Relaxed point defects in ZnHfN2 (P3m1)

Each is one defect in a periodic cell, named by the atoms that it adds and removes. Nearby atoms may have rearranged, and its site needn't be the most stable one. Unless it was free, the lattice is the bulk crystal's, which may come from another functional.

One interstitial N atom (Hf18N37Zn18, atomic moments summing to 0.8 μB), loosely relaxed in r2SCAN:
73
Lattice="9.7379 0 0 4.869 8.4333 0 0 0 10.5617" pbc="T T T"
Zn 8.138 2.786 0.046
Zn 6.484 5.649 0.044
Zn 9.741 5.621 0.027
Zn 13 5.671 0.03
Zn 11.412 8.423 0.029
Zn 14.474 8.356 0.031
Zn 4.878 2.811 0.052
N 2.359 1.35 0.499
N 4.971 0.91 1.069
N 8.098 0.932 1.098
N 9.759 3.729 1.062
N 6.503 3.757 1.069
N 3.269 3.852 1.07
N 4.856 6.549 1.099
N 8.105 6.591 1.058
N 11.356 6.559 1.076
N 1.355 0.794 1.219
Hf 3.175 1.839 2.394
Hf 6.435 1.848 2.4
Hf 4.814 4.649 2.401
Hf 8.071 4.661 2.388
Hf 11.33 4.676 2.424
Hf 9.713 7.474 2.42
Hf 12.935 7.47 2.434
Hf 9.66 1.855 2.496
Hf 6.438 7.438 2.49
N 4.827 2.788 3.362
N 8.068 2.826 3.399
N 11.331 2.819 3.383
N 6.478 5.58 3.398
N 9.712 5.609 3.366
N 12.965 5.611 3.398
N 8.105 8.411 3.377
N 11.337 8.425 3.397
N 14.556 8.404 3.424
Zn 3.249 0.001 5.312
Zn 6.503 0.008 5.32
Zn 1.626 2.81 5.317
Zn 4.869 2.808 5.294
Zn 8.101 2.817 5.333
Zn 3.262 5.622 5.321
Zn 6.493 5.602 5.332
Zn 9.709 5.602 5.293
Zn 14.602 8.428 5.349
N 1.625 0.941 6.348
N 4.88 0.95 6.34
N 3.261 3.753 6.34
N 9.726 3.756 6.338
N 8.115 6.547 6.333
N 11.371 6.565 6.331
N 8.116 0.945 6.362
N 6.489 3.748 6.366
N 4.874 6.559 6.364
Hf 11.343 4.692 7.632
Hf 9.736 7.471 7.63
Hf 3.227 1.861 7.672
Hf 6.473 1.863 7.695
Hf 9.72 1.864 7.686
Hf 4.852 4.665 7.696
Hf 8.098 4.672 7.7
Hf 6.481 7.48 7.683
Hf 12.974 7.489 7.69
N 11.346 2.845 8.581
N 9.736 5.621 8.648
N 8.139 8.403 8.574
N 4.851 2.799 8.672
N 8.113 2.806 8.667
N 6.486 5.622 8.665
N 12.974 5.621 8.652
N 4.869 8.431 8.668
N 11.354 8.424 8.651
Zn 11.426 3.162 10.464
Zn 8.454 8.307 10.458
